Relaxed point defects in RuAuSb6 (C2/m)

Each is one defect in a periodic cell, named by the atoms that it adds and removes. Nearby atoms may have rearranged, and its site needn't be the most stable one. Unless it was free, the lattice is the bulk crystal's, which may come from another functional.

One Ru vacancy (Au6Ru5Sb36), relaxed in r2SCAN+rVV10:
47
Lattice="6.6571 14.1296 0.0008 -13.2738 -14.1296 6.7424 26.6284 28.2591 0.0033" pbc="T T T"
Ru 3.332 7.093 0.022
Sb 11.177 18.832 0.015
Ru 16.641 21.191 0.011
Ru 23.3 30.614 0.003
Sb 15.468 18.83 0.104
Sb 22.134 23.557 0.119
Sb 12.111 15.651 0.864
Sb 5.567 7.968 1.001
Sb 5.562 10.861 0.978
Sb 18.889 20.289 0.995
Sb 18.857 26.897 0.966
Sb 25.539 31.525 0.984
Sb -0.006 -0.007 1.955
Sb 13.319 18.842 2.023
Sb 19.935 23.544 1.958
Sb 2.409 3.248 2.139
Sb 2.402 6.178 2.303
Sb 9.061 10.914 2.264
Sb 15.721 22.074 2.294
Sb 22.348 26.793 2.269
Sb 22.387 29.746 2.307
Au 19.973 25.889 3.344
Au -6.633 -7.053 3.383
Au 0.02 2.355 3.372
Au 6.674 11.762 3.361
Au 13.334 16.485 3.374
Au 13.353 21.209 3.404
Sb -2.362 -1.469 4.441
Sb 10.939 17.353 4.441
Sb 4.321 6.176 4.478
Sb 17.608 22.055 4.483
Sb 17.605 25.024 4.454
Sb -2.369 1.462 4.605
Sb 20.007 28.257 4.725
Sb 0.046 4.716 4.789
Sb 6.734 9.425 4.789
Sb -5.527 -3.258 5.743
Sb 1.13 1.444 5.763
Sb 1.135 7.978 5.767
Sb 7.78 12.68 5.752
Sb 14.469 20.201 5.782
Sb 14.558 17.318 5.884
Sb 4.535 9.412 6.629
Sb 11.201 14.139 6.644
Ru -3.292 -2.383 6.723
Sb -4.479 0.007 6.73
Ru 10.028 11.778 6.736
